Relaxed surfaces of CaSrO2 (R-3m)

Miller indices refer to the conventional cell with roughly a = 3.5 Å, c = 17.2 Å. A slab's termination, or an adsorbate's site, needn't be the most stable one. Unless it was free, the lattice is the bulk crystal's, which may come from another functional.

A (10-14) slab (6 Ca, 12 O and 6 Sr atoms), relaxed in r2SCAN:
24
Lattice="3.5171 0 0 0 7.0504 0 0 0 27.9454" pbc="T T F"
Sr 1.759 1.75 7.692
O 0 3.605 7.787
Ca 1.759 5.315 7.862
O 0 6.984 7.858
Ca 0 0.017 10.232
O 1.759 1.689 10.235
Sr 0 3.505 10.239
O 1.759 5.36 10.196
O 0 0.068 12.683
Ca 1.759 1.754 12.735
Sr 1.759 5.283 12.721
O 0 3.445 12.788
O 1.759 1.819 15.158
Ca 0 3.509 15.211
Sr 0 7.031 15.224
O 1.759 5.195 15.262
Sr 1.759 1.759 17.706
O 0 3.574 17.71
Ca 1.759 5.247 17.713
O 0 6.954 17.75
O 1.759 5.33 20.088
Ca 0 6.998 20.083
O 1.759 1.658 20.158
Sr 0 3.513 20.254
